Relaxed structures from a DFT study of a free-standing 0.88 nm thick (110) film of Cu (Fm-3m); 7 atomic layers

They can include metastable forms, forms that only their symmetry keeps from distorting, and reference structures, such as a clean host or a free molecule. Many lattices were held, and may come from another functional.

A film (7 Cu atoms), relaxed in PBEsol:
7
Lattice="2.5284 0 0 0 3.5756 0 0 0 22.6" pbc="T T F"
Cu 0 0 7.615
Cu 1.264 1.788 8.75
Cu 0 0 10.052
Cu 1.264 1.788 11.3
Cu 0 0 12.548
Cu 1.264 1.788 13.85
Cu 0 0 14.985

A film (7 Cu atoms), relaxed in r2SCAN:
7
Lattice="2.5284 0 0 0 3.5756 0 0 0 22.6" pbc="T T F"
Cu 0 0 7.593
Cu 1.264 1.788 8.734
Cu 0 0 10.043
Cu 1.264 1.788 11.3
Cu 0 0 12.557
Cu 1.264 1.788 13.866
Cu 0 0 15.007
